Relaxed structures from a DFT study of these cases:
- dicarbonyl(cyclopentadienyl)(ethyl)ruthenium adsorbed on hydroxylated monoclinic ZrO2(-111), with 4.5 bridging OH per nm²
- the reaction O-H* + RuCpEt(CO)2 → O-RuEt(CO)2* + CpH (RuCpEt(CO)2 = dicarbonyl(cyclopentadienyl)(ethyl)ruthenium) on hydroxylated monoclinic ZrO2(-111), with 4.5 bridging OH per nm²
- the reaction O-H* + RuCpEt(CO)2 → O-Ru(C5H5)(CO)2* + C2H6 (RuCpEt(CO)2 = dicarbonyl(cyclopentadienyl)(ethyl)ruthenium) on hydroxylated monoclinic ZrO2(-111), with 4.5 bridging OH per nm²
- the reaction RuCpEt(CO)2 → Ru(C5H5)Et(CO)* + CO (RuCpEt(CO)2 = dicarbonyl(cyclopentadienyl)(ethyl)ruthenium) on hydroxylated monoclinic ZrO2(-111), with 4.5 bridging OH per nm²
- the reaction RuCpEt(CO)2 → Ru(C5H5)(CO)2* + Et* (RuCpEt(CO)2 = dicarbonyl(cyclopentadienyl)(ethyl)ruthenium) on hydroxylated monoclinic ZrO2(-111), with 4.5 bridging OH per nm²

They can include metastable forms and reference structures, such as a clean host or a free molecule. Learned potentials proposed many of the starting structures, and made any amorphous part.

A slab (C9H22O80RuZr36), relaxed in r2SCAN+rVV10 with the first 45 atoms held:
148
Lattice="11.9703 0 0 -4.9808 11.1149 0 0 0 32.5" pbc="T T F"
H 0.136 2.003 6.001
H 6.455 5.707 6.001
H 0.808 9.414 6
H 7.439 2.71 6.131
H 1.79 6.416 6.131
H -3.862 10.115 6.135
O -0.314 2.757 6.399
O 6.005 6.461 6.4
O 0.357 10.167 6.4
O 7.946 3.331 6.665
O 2.297 7.037 6.664
O -3.355 10.739 6.665
O 10.665 0.424 7.316
O 5.014 4.129 7.315
O -0.636 7.834 7.316
O 4.15 0.677 7.63
O 8.146 0.699 7.563
Zr 9.684 2.355 7.648
O -1.501 4.382 7.631
O 2.496 4.404 7.561
Zr 4.033 6.059 7.648
O -3.154 8.109 7.562
O 4.819 8.087 7.63
Zr -1.617 9.764 7.648
Zr 3.741 2.632 8.046
Zr -1.91 6.337 8.046
Zr 4.411 10.042 8.046
Zr 6.226 0.108 8.101
Zr 0.575 3.813 8.1
Zr 6.894 7.518 8.101
O 1.75 2.014 8.175
O 8.07 5.719 8.178
O 2.42 9.424 8.178
Zr 0.501 0.4 8.405
Zr 6.821 4.106 8.405
Zr 1.17 7.811 8.405
O 5.89 2.14 8.743
O 0.24 5.845 8.743
O 6.559 9.55 8.743
O -0.659 2.231 9.026
O 5.661 5.936 9.027
O 0.01 9.641 9.027
O 8.57 3.07 9.241
O 2.919 6.775 9.241
O -2.731 10.48 9.24
O 3.799 3.013 9.987
O -1.853 6.722 9.983
O 4.466 10.421 9.992
O 6.689 0.195 10.32
O 1.034 3.897 10.313
O 7.352 7.61 10.32
O 0.243 0.316 10.544
O 6.559 4.017 10.548
O 0.912 7.727 10.546
Zr 5.566 2.03 10.848
Zr -0.09 5.734 10.839
Zr 6.228 9.445 10.847
O 4.247 0.465 11.008
O -1.407 4.168 11.007
O 4.917 7.875 11.02
Zr -0.285 2.341 11.164
Zr 6.034 6.049 11.181
Zr 0.39 9.75 11.169
Zr 8.616 3.552 11.262
Zr 2.97 7.262 11.267
Zr -2.678 10.967 11.258
O 9.741 1.726 11.414
O 4.092 5.43 11.421
O -1.558 9.137 11.421
Zr 8.427 0.161 11.596
Zr 2.776 3.865 11.578
Zr -2.878 7.571 11.578
O 1.78 1.876 11.879
O 8.093 5.58 11.875
O 2.453 9.284 11.888
O 7.302 1.989 12.122
O 1.651 5.696 12.098
O -3.999 9.412 12.116
O 4.54 2.883 12.442
O -1.124 6.575 12.429
O 5.222 10.307 12.451
O -0.221 2.835 13.187
O 6.083 6.527 13.217
O 0.446 10.254 13.188
O 8.993 3.652 13.393
O 3.358 7.356 13.406
O -2.308 11.074 13.395
O 8.101 0.048 13.702
O 2.451 3.76 13.685
O -3.207 7.46 13.677
Zr 1.531 1.786 14.007
Zr 7.849 5.481 14.012
Zr 2.198 9.182 14.023
O 0.923 7.588 14.188
O 0.28 0.191 14.306
O 6.594 3.866 14.263
Zr 2.106 5.792 14.313
Zr -3.532 9.496 14.321
Zr 7.766 2.074 14.357
Zr 4.602 3.264 14.382
Zr -1.055 6.971 14.361
Zr 5.276 10.667 14.396
O 9.855 1.521 14.807
Zr -1.357 3.551 14.771
O 4.183 5.221 14.847
Zr 4.969 7.23 14.842
O -1.473 8.921 14.797
Zr -0.671 10.953 14.78
O 5.832 1.486 14.862
O 0.189 5.203 14.865
O 6.523 8.904 14.865
O 3.319 1.768 15.116
O -2.323 5.474 15.105
O 3.992 9.166 15.11
O 6.757 6.223 15.74
O 1.035 9.936 15.749
O 0.417 2.617 15.766
O 8.684 3.173 16.035
O 2.882 6.838 16.02
O -2.619 10.562 16.045
H 0.922 3.341 16.154
H 7.232 6.815 16.33
H 1.557 10.555 16.273
H 1.951 0.257 16.368
H 8.235 3.944 16.401
H 2.404 7.58 16.408
O 7.959 0.464 17.079
O 5.186 7.818 17.394
H 0.067 1.446 17.492
C 8.851 0.042 17.683
C 5.18 8.864 17.892
H -3.809 10.182 18.077
C -0.045 0.897 18.42
Ru 5.251 10.503 18.713
C -4.452 10.756 18.73
C 11.143 1.31 19.55
H 10.58 2.227 19.626
H 3.089 9.081 19.584
H 7.235 0.304 19.873
C 7.094 10.381 20.046
C 3.717 9.822 20.077
C 11.253 0.311 20.547
H 7.374 9.483 20.573
C 2.856 10.937 20.645
H 4.267 9.304 20.867
H 8.427 0.604 21.127
H 2.163 10.544 21.398
H 10.762 0.318 21.508

A slab (C9H22O80RuZr36), relaxed in r2SCAN+rVV10 with the first 45 atoms held:
148
Lattice="11.9703 0 0 -4.9808 11.1149 0 0 0 32.5" pbc="T T F"
H 0.136 2.003 6.001
H 6.455 5.707 6.001
H 0.808 9.414 6
H 7.439 2.71 6.131
H 1.79 6.416 6.131
H -3.862 10.115 6.135
O -0.314 2.757 6.399
O 6.005 6.461 6.4
O 0.357 10.167 6.4
O 7.946 3.331 6.665
O 2.297 7.037 6.664
O -3.355 10.739 6.665
O 10.665 0.424 7.316
O 5.014 4.129 7.315
O -0.636 7.834 7.316
O 4.15 0.677 7.63
O 8.146 0.699 7.563
Zr 9.684 2.355 7.648
O -1.501 4.382 7.631
O 2.496 4.404 7.561
Zr 4.033 6.059 7.648
O -3.154 8.109 7.562
O 4.819 8.087 7.63
Zr -1.617 9.764 7.648
Zr 3.741 2.632 8.046
Zr -1.91 6.337 8.046
Zr 4.411 10.042 8.046
Zr 6.226 0.108 8.101
Zr 0.575 3.813 8.1
Zr 6.894 7.518 8.101
O 1.75 2.014 8.175
O 8.07 5.719 8.178
O 2.42 9.424 8.178
Zr 0.501 0.4 8.405
Zr 6.821 4.106 8.405
Zr 1.17 7.811 8.405
O 5.89 2.14 8.743
O 0.24 5.845 8.743
O 6.559 9.55 8.743
O -0.659 2.231 9.026
O 5.661 5.936 9.027
O 0.01 9.641 9.027
O 8.57 3.07 9.241
O 2.919 6.775 9.241
O -2.731 10.48 9.24
O 3.796 3.014 9.992
O -1.852 6.718 9.988
O 4.468 10.426 9.988
O 6.683 0.198 10.319
O 1.04 3.9 10.322
O 7.355 7.606 10.315
O 0.243 0.316 10.546
O 6.561 4.021 10.546
O 0.911 7.723 10.545
Zr -0.086 5.733 10.845
Zr 6.23 9.441 10.846
Zr 5.554 2.037 10.856
O 4.244 0.464 11.014
O -1.403 4.17 11.005
O 4.915 7.875 11.007
Zr -0.281 2.342 11.169
Zr 6.037 6.046 11.169
Zr 0.388 9.75 11.162
Zr 8.62 3.559 11.258
Zr 2.969 7.262 11.259
Zr -2.682 10.963 11.261
O 9.745 1.727 11.42
O 4.092 5.433 11.42
O -1.559 9.134 11.418
Zr 8.426 0.16 11.582
Zr 2.785 3.86 11.6
Zr -2.876 7.568 11.583
O 1.779 1.872 11.889
O 8.097 5.583 11.881
O 2.445 9.288 11.876
O 7.307 1.996 12.108
O 1.654 5.697 12.118
O -4.002 9.402 12.11
O -1.11 6.585 12.442
O 5.209 10.29 12.445
O 4.539 2.882 12.461
O -0.223 2.847 13.191
O 6.103 6.555 13.191
O 0.44 10.238 13.188
O 8.998 3.671 13.388
O 3.339 7.378 13.389
O -2.311 11.057 13.398
O 8.098 0.046 13.687
O 2.44 3.749 13.711
O -3.2 7.462 13.69
Zr 1.527 1.778 14.02
Zr 7.844 5.485 14.02
Zr 2.199 9.189 14.015
O 6.586 3.882 14.241
O 0.26 0.182 14.251
Zr 7.763 2.086 14.31
Zr 2.113 5.795 14.32
O 0.935 7.59 14.255
Zr -3.545 9.491 14.328
Zr 4.6 3.269 14.427
Zr -1.052 6.97 14.38
Zr 5.261 10.678 14.385
O 5.853 1.46 14.821
O 9.838 1.53 14.78
Zr -1.353 3.544 14.778
O 4.184 5.246 14.75
Zr 4.968 7.252 14.778
O -1.471 8.928 14.835
Zr -0.673 10.949 14.765
O 0.191 5.202 14.879
O 6.509 8.907 14.874
O 3.324 1.739 15.109
O -2.329 5.473 15.116
O 3.991 9.169 15.111
O 0.393 2.565 15.767
O 6.708 6.266 15.763
O 1.054 9.95 15.76
O 8.63 3.155 16.019
O 3.002 6.844 16.032
O -2.72 10.551 16.052
H 0.904 3.232 16.241
H 1.555 10.612 16.249
H 7.219 6.901 16.277
H 1.762 0.197 16.375
H 8.178 3.917 16.401
H 2.556 7.61 16.412
O 5.076 3.341 16.928
O 8.45 0.468 17.467
C 5.41 2.499 17.656
C 7.491 0.829 17.996
H -1.588 10.793 17.956
H 0.606 9.346 18.395
H 7.147 4.325 18.61
Ru 5.883 1.183 18.846
H 8.528 3.244 18.764
C -0.928 10.895 18.808
C 0.225 10.115 19.05
C 7.718 3.72 19.32
C 3.911 0.702 19.898
H 3.12 1.426 20.016
C 6.842 2.707 20.031
H 8.172 4.412 20.04
C 0.803 10.54 20.293
H 6.025 3.212 20.554
C 4.967 0.462 20.813
H 7.424 2.153 20.772
H 1.682 10.125 20.76
H 5.147 1.007 21.726

A slab (C9H22O80RuZr36), relaxed in r2SCAN+rVV10 with the first 45 atoms held:
148
Lattice="11.9703 0 0 -4.9808 11.1149 0 0 0 32.5" pbc="T T F"
H 0.136 2.003 6.001
H 6.455 5.707 6.001
H 0.808 9.414 6
H 7.439 2.71 6.131
H 1.79 6.416 6.131
H -3.862 10.115 6.135
O -0.314 2.757 6.399
O 6.005 6.461 6.4
O 0.357 10.167 6.4
O 7.946 3.331 6.665
O 2.297 7.037 6.664
O -3.355 10.739 6.665
O 10.665 0.424 7.316
O 5.014 4.129 7.315
O -0.636 7.834 7.316
O 4.15 0.677 7.63
O 8.146 0.699 7.563
Zr 9.684 2.355 7.648
O -1.501 4.382 7.631
O 2.496 4.404 7.561
Zr 4.033 6.059 7.648
O -3.154 8.109 7.562
O 4.819 8.087 7.63
Zr -1.617 9.764 7.648
Zr 3.741 2.632 8.046
Zr -1.91 6.337 8.046
Zr 4.411 10.042 8.046
Zr 6.226 0.108 8.101
Zr 0.575 3.813 8.1
Zr 6.894 7.518 8.101
O 1.75 2.014 8.175
O 8.07 5.719 8.178
O 2.42 9.424 8.178
Zr 0.501 0.4 8.405
Zr 6.821 4.106 8.405
Zr 1.17 7.811 8.405
O 5.89 2.14 8.743
O 0.24 5.845 8.743
O 6.559 9.55 8.743
O -0.659 2.231 9.026
O 5.661 5.936 9.027
O 0.01 9.641 9.027
O 8.57 3.07 9.241
O 2.919 6.775 9.241
O -2.731 10.48 9.24
O 3.796 3.013 9.992
O -1.853 6.716 9.988
O 4.468 10.425 9.988
O 6.683 0.199 10.319
O 1.038 3.901 10.321
O 7.355 7.604 10.316
O 0.243 0.315 10.546
O 6.561 4.02 10.546
O 0.91 7.723 10.546
Zr -0.087 5.733 10.844
Zr 6.231 9.44 10.845
Zr 5.557 2.035 10.852
O 4.245 0.465 11.016
O -1.403 4.168 11.009
O 4.915 7.875 11.008
Zr -0.281 2.341 11.17
Zr 6.036 6.045 11.167
Zr 0.387 9.75 11.167
Zr 8.62 3.556 11.261
Zr 2.968 7.264 11.26
Zr -2.682 10.965 11.263
O 9.743 1.726 11.42
O 4.091 5.434 11.418
O -1.56 9.133 11.416
Zr 8.424 0.159 11.583
Zr 2.781 3.862 11.597
Zr -2.876 7.567 11.585
O 1.777 1.875 11.888
O 8.097 5.578 11.884
O 2.444 9.288 11.879
O 7.304 1.998 12.113
O 1.653 5.698 12.117
O -4 9.401 12.111
O -1.113 6.581 12.441
O 5.21 10.289 12.442
O 4.545 2.891 12.456
O -0.228 2.838 13.196
O 6.103 6.548 13.189
O 0.44 10.235 13.192
O 8.993 3.664 13.395
O 3.339 7.378 13.389
O -2.31 11.06 13.392
O 8.097 0.048 13.685
O 2.441 3.751 13.706
O -3.208 7.456 13.691
Zr 1.524 1.775 14.024
Zr 7.845 5.483 14.019
Zr 2.192 9.195 14.025
O 0.267 0.174 14.258
Zr 7.764 2.078 14.325
O 6.59 3.887 14.285
Zr 2.114 5.794 14.323
O 0.938 7.584 14.257
Zr -3.532 9.494 14.326
Zr 4.597 3.261 14.412
Zr -1.05 6.963 14.379
Zr 5.268 10.673 14.381
O 5.838 1.478 14.826
O 9.839 1.516 14.792
Zr -1.35 3.542 14.785
O 4.19 5.245 14.753
Zr 4.964 7.256 14.768
O -1.463 8.919 14.794
Zr -0.676 10.944 14.781
O 0.191 5.196 14.874
O 6.516 8.899 14.876
O 3.317 1.743 15.105
O -2.332 5.47 15.127
O 3.993 9.175 15.113
O 0.388 2.559 15.767
O 6.709 6.288 15.78
O 1.06 9.97 15.756
O 8.656 3.142 16.021
O 3.015 6.848 16.034
O -2.651 10.54 16.033
H 7.213 7.001 16.19
H 0.906 3.183 16.288
H 1.574 10.561 16.321
H 1.878 0.178 16.431
H 8.158 3.878 16.391
H 2.565 7.604 16.429
H 5.416 4.172 16.775
H 4.822 2.484 16.913
H 2.907 4.143 16.988
C 4.914 3.443 17.424
O 7.476 0.805 17.636
C 3.546 3.939 17.859
H 8.326 5.195 17.889
C 7.054 1.753 18.145
H 3.599 4.88 18.41
H 5.851 6.083 18.386
H 3.033 3.205 18.482
C 7.746 4.988 18.775
Ru 6.323 3.198 19.037
C 6.455 5.498 19.063
C 5.138 2.032 19.839
C 8.175 4.223 19.908
H 9.118 3.707 20
O 4.405 1.318 20.368
C 6.072 5.05 20.351
C 7.149 4.263 20.879
H 5.144 5.276 20.854
H 7.169 3.787 21.847

A slab (C9H22O80RuZr36), relaxed in r2SCAN+rVV10 with the first 45 atoms held:
148
Lattice="11.9703 0 0 -4.9808 11.1149 0 0 0 32.5" pbc="T T F"
H 0.136 2.003 6.001
H 6.455 5.707 6.001
H 0.808 9.414 6
H 7.439 2.71 6.131
H 1.79 6.416 6.131
H -3.862 10.115 6.135
O -0.314 2.757 6.399
O 6.005 6.461 6.4
O 0.357 10.167 6.4
O 7.946 3.331 6.665
O 2.297 7.037 6.664
O -3.355 10.739 6.665
O 10.665 0.424 7.316
O 5.014 4.129 7.315
O -0.636 7.834 7.316
O 4.15 0.677 7.63
O 8.146 0.699 7.563
Zr 9.684 2.355 7.648
O -1.501 4.382 7.631
O 2.496 4.404 7.561
Zr 4.033 6.059 7.648
O -3.154 8.109 7.562
O 4.819 8.087 7.63
Zr -1.617 9.764 7.648
Zr 3.741 2.632 8.046
Zr -1.91 6.337 8.046
Zr 4.411 10.042 8.046
Zr 6.226 0.108 8.101
Zr 0.575 3.813 8.1
Zr 6.894 7.518 8.101
O 1.75 2.014 8.175
O 8.07 5.719 8.178
O 2.42 9.424 8.178
Zr 0.501 0.4 8.405
Zr 6.821 4.106 8.405
Zr 1.17 7.811 8.405
O 5.89 2.14 8.743
O 0.24 5.845 8.743
O 6.559 9.55 8.743
O -0.659 2.231 9.026
O 5.661 5.936 9.027
O 0.01 9.641 9.027
O 8.57 3.07 9.241
O 2.919 6.775 9.241
O -2.731 10.48 9.24
O 3.798 3.014 9.987
O -1.854 6.718 9.992
O 4.467 10.42 9.989
O 6.686 0.194 10.316
O 1.032 3.904 10.318
O 7.359 7.607 10.322
O 0.241 0.313 10.545
O 6.562 4.02 10.546
O 0.911 7.726 10.546
Zr 5.563 2.03 10.844
Zr 6.232 9.439 10.845
Zr -0.094 5.739 10.851
O 4.246 0.465 11.006
O -1.406 4.169 11.016
O 4.917 7.873 11.01
Zr -0.284 2.341 11.168
Zr 6.038 6.046 11.171
Zr 0.387 9.75 11.169
Zr 8.618 3.553 11.263
Zr 2.97 7.262 11.259
Zr -2.681 10.97 11.258
O 9.741 1.722 11.415
O 4.093 5.431 11.419
O -1.559 9.14 11.42
Zr 8.425 0.158 11.586
Zr 2.774 3.865 11.581
Zr -2.868 7.566 11.596
O 1.774 1.88 11.877
O 8.097 5.578 11.887
O 2.448 9.283 11.883
O 7.3 1.989 12.112
O 1.654 5.703 12.109
O -3.995 9.405 12.115
O 4.539 2.879 12.44
O 5.211 10.289 12.444
O -1.109 6.59 12.455
O -0.23 2.826 13.195
O 6.09 6.538 13.197
O 0.457 10.261 13.19
O 8.988 3.644 13.393
O 3.347 7.368 13.395
O -2.311 11.092 13.39
O 8.098 0.046 13.692
O 2.447 3.754 13.683
O -3.214 7.454 13.703
Zr 1.522 1.785 14.02
Zr 7.846 5.477 14.022
Zr 2.198 9.19 14.019
O 0.268 0.178 14.261
Zr 7.766 2.081 14.332
O 6.586 3.878 14.263
Zr 2.112 5.79 14.316
O 0.937 7.591 14.259
Zr -3.537 9.499 14.308
Zr 4.598 3.261 14.379
Zr -1.053 6.968 14.411
Zr 5.269 10.667 14.384
O -1.462 8.955 14.725
O 9.837 1.51 14.804
Zr -1.35 3.538 14.786
O 0.201 5.183 14.838
O 4.186 5.219 14.801
Zr 4.971 7.241 14.789
Zr -0.681 10.966 14.769
O 5.838 1.489 14.862
O 6.514 8.901 14.873
O 3.318 1.768 15.119
O -2.324 5.444 15.089
O 3.99 9.168 15.121
O 0.392 2.564 15.767
O 6.719 6.267 15.767
O 1.042 9.956 15.772
O 8.651 3.139 16.036
O 2.991 6.842 16.033
O -2.641 10.531 16.037
H 0.908 3.19 16.285
H 7.244 6.911 16.255
H 1.546 10.554 16.333
H 8.202 3.897 16.428
H 2.565 7.622 16.407
H 1.892 0.164 16.451
H -0.009 8.156 16.818
C -0.663 7.429 17.286
H -2.625 8.498 17.272
C -2.07 7.61 17.543
H 0.705 5.751 17.816
C -0.293 6.164 17.826
C -2.541 6.467 18.227
C -1.437 5.571 18.408
H 2.092 7.654 18.449
H 8.418 6.294 18.564
H -1.479 4.605 18.889
H 1.819 9.18 19.29
C 2.04 8.12 19.434
Ru -0.986 7.539 19.541
H 3.043 8.052 19.871
C -0.959 9.343 19.919
O -0.943 10.477 20.121
C 1.015 7.442 20.328
H 1.233 6.376 20.433
C -1.584 7.182 21.253
H 1.047 7.875 21.328
O -1.971 6.949 22.311

A slab (C9H22O80RuZr36), relaxed in r2SCAN+rVV10 with the first 45 atoms held:
148
Lattice="11.9703 0 0 -4.9808 11.1149 0 0 0 32.5" pbc="T T F"
H 0.136 2.003 6.001
H 6.455 5.707 6.001
H 0.808 9.414 6
H 7.439 2.71 6.131
H 1.79 6.416 6.131
H -3.862 10.115 6.135
O -0.314 2.757 6.399
O 6.005 6.461 6.4
O 0.357 10.167 6.4
O 7.946 3.331 6.665
O 2.297 7.037 6.664
O -3.355 10.739 6.665
O 10.665 0.424 7.316
O 5.014 4.129 7.315
O -0.636 7.834 7.316
O 4.15 0.677 7.63
O 8.146 0.699 7.563
Zr 9.684 2.355 7.648
O -1.501 4.382 7.631
O 2.496 4.404 7.561
Zr 4.033 6.059 7.648
O -3.154 8.109 7.562
O 4.819 8.087 7.63
Zr -1.617 9.764 7.648
Zr 3.741 2.632 8.046
Zr -1.91 6.337 8.046
Zr 4.411 10.042 8.046
Zr 6.226 0.108 8.101
Zr 0.575 3.813 8.1
Zr 6.894 7.518 8.101
O 1.75 2.014 8.175
O 8.07 5.719 8.178
O 2.42 9.424 8.178
Zr 0.501 0.4 8.405
Zr 6.821 4.106 8.405
Zr 1.17 7.811 8.405
O 5.89 2.14 8.743
O 0.24 5.845 8.743
O 6.559 9.55 8.743
O -0.659 2.231 9.026
O 5.661 5.936 9.027
O 0.01 9.641 9.027
O 8.57 3.07 9.241
O 2.919 6.775 9.241
O -2.731 10.48 9.24
O 3.798 3.014 9.987
O -1.854 6.718 9.991
O 4.467 10.42 9.989
O 6.686 0.194 10.316
O 1.032 3.904 10.318
O 7.358 7.607 10.322
O 0.241 0.313 10.545
O 6.562 4.02 10.546
O 0.911 7.726 10.546
Zr 5.563 2.03 10.844
Zr 6.232 9.44 10.845
Zr -0.094 5.739 10.851
O 4.246 0.465 11.006
O -1.406 4.169 11.016
O 4.917 7.873 11.009
Zr -0.284 2.341 11.168
Zr 6.038 6.046 11.171
Zr 0.387 9.75 11.169
Zr 8.618 3.553 11.263
Zr 2.97 7.262 11.26
Zr -2.68 10.97 11.258
O 9.741 1.722 11.415
O 4.093 5.431 11.42
O -1.559 9.14 11.42
Zr 8.425 0.158 11.586
Zr 2.774 3.865 11.581
Zr -2.868 7.566 11.596
O 1.774 1.88 11.877
O 8.097 5.578 11.887
O 2.447 9.283 11.884
O 7.3 1.989 12.112
O 1.654 5.703 12.109
O -3.995 9.405 12.115
O 4.539 2.879 12.44
O 5.211 10.289 12.444
O -1.109 6.59 12.455
O -0.23 2.826 13.195
O 6.09 6.539 13.197
O 0.456 10.261 13.19
O 8.988 3.644 13.393
O 3.347 7.369 13.395
O -2.311 11.092 13.39
O 8.098 0.046 13.693
O 2.447 3.754 13.683
O -3.213 7.454 13.703
Zr 1.522 1.785 14.019
Zr 7.846 5.478 14.022
Zr 2.198 9.19 14.02
O 0.268 0.178 14.26
Zr 7.766 2.081 14.332
O 6.586 3.879 14.263
Zr 2.112 5.79 14.316
O 0.937 7.591 14.259
Zr -3.537 9.5 14.309
Zr 4.598 3.261 14.379
Zr -1.054 6.968 14.411
Zr 5.269 10.667 14.383
O -1.462 8.955 14.728
O 9.838 1.51 14.803
Zr -1.35 3.538 14.786
O 0.201 5.183 14.838
O 4.186 5.219 14.8
Zr 4.971 7.241 14.789
Zr -0.68 10.966 14.769
O 5.839 1.489 14.863
O 6.514 8.901 14.872
O 3.318 1.768 15.119
O -2.324 5.445 15.09
O 3.99 9.168 15.121
O 0.392 2.564 15.767
O 6.718 6.267 15.766
O 1.042 9.956 15.772
O 8.652 3.139 16.036
O 2.991 6.842 16.032
O -2.644 10.534 16.037
H 0.91 3.191 16.283
H 7.245 6.909 16.256
H 1.547 10.558 16.329
H 1.888 0.167 16.448
H 8.203 3.897 16.428
H 2.566 7.621 16.41
H 0.014 8.127 16.824
C -0.658 7.415 17.29
H -2.592 8.535 17.274
C -2.061 7.633 17.545
H 0.664 5.701 17.819
C -0.322 6.14 17.828
C -2.563 6.502 18.227
C -1.482 5.576 18.408
H 2.116 7.519 18.474
H 8.392 6.355 18.563
H -1.55 4.611 18.886
H 1.889 9.06 19.303
Ru -0.981 7.529 19.544
C 2.068 7.993 19.456
H 3.063 7.892 19.905
C -0.889 9.332 19.921
O -0.83 10.465 20.119
C 1.011 7.359 20.343
H 1.186 6.285 20.452
C -1.602 7.198 21.253
H 1.051 7.792 21.342
O -1.999 6.982 22.311

A slab (C9H22O80RuZr36), relaxed in r2SCAN+rVV10 with the first 45 atoms held:
148
Lattice="11.9703 0 0 -4.9808 11.1149 0 0 0 32.5" pbc="T T F"
H 0.136 2.003 6.001
H 6.455 5.707 6.001
H 0.808 9.414 6
H 7.439 2.71 6.131
H 1.79 6.416 6.131
H -3.862 10.115 6.135
O -0.314 2.757 6.399
O 6.005 6.461 6.4
O 0.357 10.167 6.4
O 7.946 3.331 6.665
O 2.297 7.037 6.664
O -3.355 10.739 6.665
O 10.665 0.424 7.316
O 5.014 4.129 7.315
O -0.636 7.834 7.316
O 4.15 0.677 7.63
O 8.146 0.699 7.563
Zr 9.684 2.355 7.648
O -1.501 4.382 7.631
O 2.496 4.404 7.561
Zr 4.033 6.059 7.648
O -3.154 8.109 7.562
O 4.819 8.087 7.63
Zr -1.617 9.764 7.648
Zr 3.741 2.632 8.046
Zr -1.91 6.337 8.046
Zr 4.411 10.042 8.046
Zr 6.226 0.108 8.101
Zr 0.575 3.813 8.1
Zr 6.894 7.518 8.101
O 1.75 2.014 8.175
O 8.07 5.719 8.178
O 2.42 9.424 8.178
Zr 0.501 0.4 8.405
Zr 6.821 4.106 8.405
Zr 1.17 7.811 8.405
O 5.89 2.14 8.743
O 0.24 5.845 8.743
O 6.559 9.55 8.743
O -0.659 2.231 9.026
O 5.661 5.936 9.027
O 0.01 9.641 9.027
O 8.57 3.07 9.241
O 2.919 6.775 9.241
O -2.731 10.48 9.24
O 3.797 3.01 9.989
O -1.852 6.719 9.987
O 4.466 10.423 9.991
O 6.688 0.196 10.322
O 1.036 3.899 10.316
O 7.352 7.609 10.318
O 0.241 0.316 10.545
O 6.561 4.018 10.545
O 0.911 7.725 10.547
Zr 5.562 2.03 10.844
Zr -0.087 5.734 10.844
Zr 6.226 9.444 10.851
O 4.247 0.463 11.01
O -1.405 4.17 11.006
O 4.914 7.874 11.016
Zr -0.283 2.34 11.168
Zr 6.036 6.046 11.169
Zr 0.388 9.751 11.171
Zr 8.62 3.56 11.258
Zr 2.967 7.258 11.263
Zr -2.68 10.966 11.259
O 9.742 1.729 11.42
O 4.09 5.428 11.415
O -1.557 9.136 11.42
Zr 8.432 0.156 11.595
Zr 2.775 3.863 11.586
Zr -2.876 7.569 11.581
O 1.778 1.873 11.882
O 8.094 5.585 11.877
O 2.446 9.283 11.888
O 7.305 1.995 12.114
O 1.65 5.695 12.112
O -3.997 9.407 12.108
O 4.54 2.878 12.443
O -1.111 6.584 12.441
O 5.21 10.295 12.454
O -0.213 2.852 13.189
O 6.09 6.529 13.195
O 0.439 10.243 13.198
O 8.991 3.682 13.39
O 3.338 7.351 13.394
O -2.305 11.072 13.396
O 8.088 0.044 13.703
O 2.448 3.75 13.692
O -3.203 7.458 13.684
Zr 1.53 1.779 14.019
Zr 7.842 5.49 14.02
Zr 2.196 9.183 14.024
O 0.266 0.181 14.259
Zr 7.763 2.089 14.31
O 6.587 3.883 14.256
Zr 2.116 5.786 14.332
O 0.936 7.584 14.265
Zr -3.54 9.495 14.315
Zr 4.599 3.257 14.382
Zr -1.052 6.966 14.379
Zr 5.264 10.673 14.409
O 9.84 1.546 14.731
Zr -1.35 3.557 14.768
O 4.187 5.214 14.801
Zr 4.97 7.244 14.786
O -1.465 8.925 14.8
O 6.516 8.885 14.826
Zr -0.68 10.945 14.79
O 5.844 1.491 14.872
O 0.188 5.194 14.863
O 3.321 1.756 15.12
O -2.332 5.472 15.121
O 3.994 9.153 15.096
O 0.38 2.546 15.763
O 6.711 6.268 15.767
O 1.068 9.973 15.769
O 8.646 3.12 16.034
O 3.002 6.842 16.035
O -2.666 10.542 16.039
H 0.869 3.142 16.342
H 7.227 6.891 16.29
H 1.587 10.62 16.259
H 1.884 0.197 16.426
H 8.196 3.866 16.448
H 2.556 7.599 16.432
H 11.349 0.788 16.797
C 10.734 0.034 17.276
H 8.752 1.05 17.345
C 9.352 0.187 17.599
H 7.2 9.512 17.711
C 6.198 9.904 17.798
H 10.506 2.86 17.913
C 3.965 10.129 18.311
C 5.081 9.268 18.427
H -0.335 3.953 18.73
H 2.975 9.93 18.695
H 0.607 1.641 18.826
C -1.004 3.093 18.876
H 5.089 8.304 18.912
C -0.246 1.911 19.456
H 10.163 3.422 19.539
Ru 10.537 0.12 19.554
H 0.15 2.164 20.44
C 9.479 0.982 20.8
C 6.677 10.655 20.905
O 8.801 1.513 21.563
O -4.591 10.275 21.733
